Relaxed structures: bilayer CdPb2O2Cl2

The layers stand free in vacuum.

One layer alone (1 Cd, 2 Cl, 2 O and 2 Pb atoms), relaxed in r2SCAN+rVV10:
7
Lattice="3.7977 0 0 -1.8989 6.1309 0 0 0 25.92" pbc="T T F"
Cl 1.899 3.679 14.303
Pb 0 0.915 14.633
O 1.899 0.143 15.727
Cd 0 4.146 16.168
O 0 2.019 16.612
Pb 1.899 1.245 17.707
Cl 1.899 4.617 18.033
